Relaxed surfaces of ScW2N4 (Pnnm)

Miller indices refer to the conventional cell with roughly a = 10.5 Å, b = 5.0 Å, c = 2.9 Å. A slab's termination, or an adsorbate's site, needn't be the most stable one. Unless it was free, the lattice is the bulk crystal's, which may come from another functional.

A (100) slab (16 N, 4 Sc and 8 W atoms), relaxed in r2SCAN:
28
Lattice="5.8115 0 0 2.8245 5.0789 0 0 0 25.6611" pbc="T T F"
Sc 5.713 5.069 7.779
N 1.43 0.808 8.851
N 4.274 0.805 8.918
N 5.719 3.396 8.851
N 2.787 3.348 9.029
W 5.749 1.672 10.047
W 4.223 4.192 10.126
W 2.812 1.692 10.198
W 7.163 4.175 10.198
N 1.342 0.805 11.301
N 5.674 3.321 11.301
N 4.334 0.84 11.407
N 2.82 3.367 11.493
Sc 5.807 0.008 12.831
Sc 4.323 2.531 12.831
N 4.322 4.251 14.168
N 5.796 1.7 14.254
N 2.976 1.734 14.36
N 7.28 4.297 14.36
W 1.506 0.848 15.463
W 2.92 3.426 15.535
W 5.791 3.443 15.463
W 4.38 0.867 15.614
N 4.355 4.27 16.633
N 5.856 1.735 16.743
N 2.888 1.731 16.81
N 7.235 4.222 16.81
Sc 1.43 2.55 17.882

A (100) slab (8 N, 2 Sc and 4 W atoms), relaxed in r2SCAN with the first 7 atoms held:
14
Lattice="2.9461 0 0 0 5.0094 0 0 0 24.2829" pbc="T T F"
W 1.473 0.758 10.07
W 0 3.263 10.21
N 0 1.55 11.291
N 1.473 4.145 11.452
Sc 0 0 12.831
N 1.473 0.865 14.209
N 0 3.459 14.37
Sc 1.473 2.553 7.677
N 0 1.614 8.777
N 1.473 4.084 8.918
W 0 1.793 15.514
W 1.473 4.288 15.685
N 1.473 1.086 16.611
N 0 3.512 16.723

A (110) slab (48 N, 12 Sc and 24 W atoms), relaxed in r2SCAN:
84
Lattice="5.8921 0 0 0 11.8699 0 0 0 28.0934" pbc="T T F"
N 1.476 5.993 6.35
N 4.422 5.003 7.152
W 0.113 5.915 7.616
W 2.839 5.915 7.616
N 1.476 10.853 8.244
N 4.422 10.853 8.241
N 3.004 7.596 8.564
N 5.84 7.596 8.564
N 0.005 2.045 9.234
N 2.947 2.045 9.234
W 1.476 0.479 9.261
W 4.422 0.474 9.263
Sc 0.003 9.685 9.327
Sc 2.949 9.685 9.327
Sc 4.422 3.675 9.538
Sc 1.476 3.696 9.639
N 0.008 5.304 9.629
N 2.944 5.304 9.629
W 1.476 6.845 9.895
W 4.422 6.819 9.934
N 0.003 11.686 10.446
N 2.949 11.686 10.446
N 1.476 8.795 10.702
N 4.422 8.789 10.71
W 0.001 1.663 11.418
W 2.95 1.663 11.418
N 1.476 3.124 11.591
N 4.422 3.13 11.555
N 1.476 6.611 11.896
N 4.422 6.613 11.899
W 0.007 8.077 12.067
W 2.945 8.077 12.067
N 1.476 0.917 12.714
N 4.422 0.923 12.711
N 0 9.802 13.153
N 2.952 9.802 13.153
W 1.476 2.83 13.621
W 4.422 2.836 13.607
N 0.001 4.319 13.872
N 2.95 4.319 13.872
Sc 1.476 5.921 13.999
Sc 4.422 5.921 13.999
Sc 0.003 11.856 13.999
Sc 2.949 11.856 13.999
N 0.001 7.522 14.127
N 2.95 7.522 14.127
W 1.476 9.012 14.377
W 4.422 9.005 14.392
N 0 2.039 14.846
N 2.952 2.039 14.846
N 1.476 10.924 15.284
N 4.422 10.919 15.287
W 0.007 3.764 15.932
W 2.945 3.764 15.932
N 1.476 5.23 16.103
N 4.422 5.228 16.1
N 1.476 8.717 16.408
N 4.422 8.711 16.444
W 0.001 10.178 16.581
W 2.95 10.178 16.581
N 1.476 3.046 17.297
N 4.422 3.053 17.289
N 0.003 0.155 17.553
N 2.949 0.155 17.553
W 1.476 4.997 18.104
W 4.422 5.023 18.064
N 0.008 6.537 18.37
N 2.944 6.537 18.37
Sc 1.476 8.145 18.359
Sc 4.422 8.167 18.46
Sc 0.003 2.157 18.672
Sc 2.949 2.157 18.672
W 1.476 11.363 18.738
W 4.422 11.368 18.736
N 0.005 9.797 18.764
N 2.947 9.797 18.764
N 3.004 4.245 19.435
N 5.84 4.245 19.435
N 1.476 0.989 19.755
N 4.422 0.988 19.758
W 0.113 5.927 20.383
W 2.839 5.927 20.383
N 4.422 6.838 20.846
N 1.476 5.848 21.649

A (501) slab (48 N, 12 Sc and 24 W atoms), relaxed in r2SCAN:
84
Lattice="5.0094 0 0 0 18.2423 0 0 0 24.5788" pbc="T T F"
N 4.14 4.12 7.339
N 3.375 13.241 7.339
N 4.177 7.503 7.791
N 3.337 16.625 7.791
W 3.379 5.836 7.914
W 4.135 14.957 7.914
Sc 2.62 0.476 8.039
Sc 4.894 9.598 8.039
N 1.645 2.402 8.16
N 1.554 5.986 8.205
N 0.86 11.523 8.16
N 0.951 15.107 8.205
W 0.8 4.182 8.419
W 1.705 13.303 8.419
N 4.075 1.283 9.112
N 3.439 10.404 9.112
W 3.279 3.204 9.284
W 4.235 12.325 9.284
N 4.169 5.226 9.561
N 3.345 14.347 9.561
Sc 0.18 7.178 9.712
Sc 2.324 16.299 9.712
N 1.593 0.029 9.859
N 0.912 9.15 9.859
W 0.746 1.929 10.057
W 1.759 11.05 10.057
N 1.566 3.847 10.233
N 0.939 12.969 10.233
N 3.536 8.016 10.901
N 3.978 17.137 10.901
W 3.218 0.821 11.021
W 4.296 9.942 11.021
N 4.117 2.745 11.144
N 3.397 11.866 11.144
Sc 0.009 4.777 11.492
Sc 2.495 13.898 11.492
N 0.944 6.747 11.681
N 1.561 15.868 11.681
W 1.81 8.672 11.802
W 0.694 17.793 11.802
N 1.516 1.462 11.918
N 0.989 10.583 11.918
N 3.493 5.675 12.66
N 4.021 14.796 12.66
W 4.315 7.586 12.777
W 3.199 16.707 12.777
N 4.066 0.39 12.898
N 3.448 9.511 12.898
Sc 5 2.36 13.087
Sc 2.514 11.481 13.087
N 0.892 4.392 13.435
N 1.613 13.513 13.435
W 1.791 6.316 13.558
W 0.714 15.437 13.558
N 1.032 8.242 13.678
N 1.473 17.363 13.678
N 3.443 3.289 14.345
N 4.071 12.41 14.345
W 4.264 5.208 14.522
W 3.251 14.329 14.522
N 3.417 7.108 14.72
N 4.097 16.229 14.72
Sc 2.685 9.08 14.867
Sc 4.829 18.201 14.867
N 0.84 1.911 15.018
N 1.664 11.032 15.018
W 1.73 3.933 15.295
W 0.774 13.054 15.295
N 0.934 5.853 15.467
N 1.57 14.975 15.467
W 4.21 2.955 16.16
W 3.304 12.076 16.16
N 3.455 1.151 16.373
N 3.365 4.735 16.418
N 4.059 10.272 16.373
N 4.149 13.856 16.418
Sc 2.389 6.66 16.54
Sc 0.115 15.781 16.54
W 1.63 1.301 16.665
W 0.875 10.422 16.665
N 1.672 8.754 16.788
N 0.833 17.876 16.788
N 0.87 3.017 17.24
N 1.635 12.138 17.24
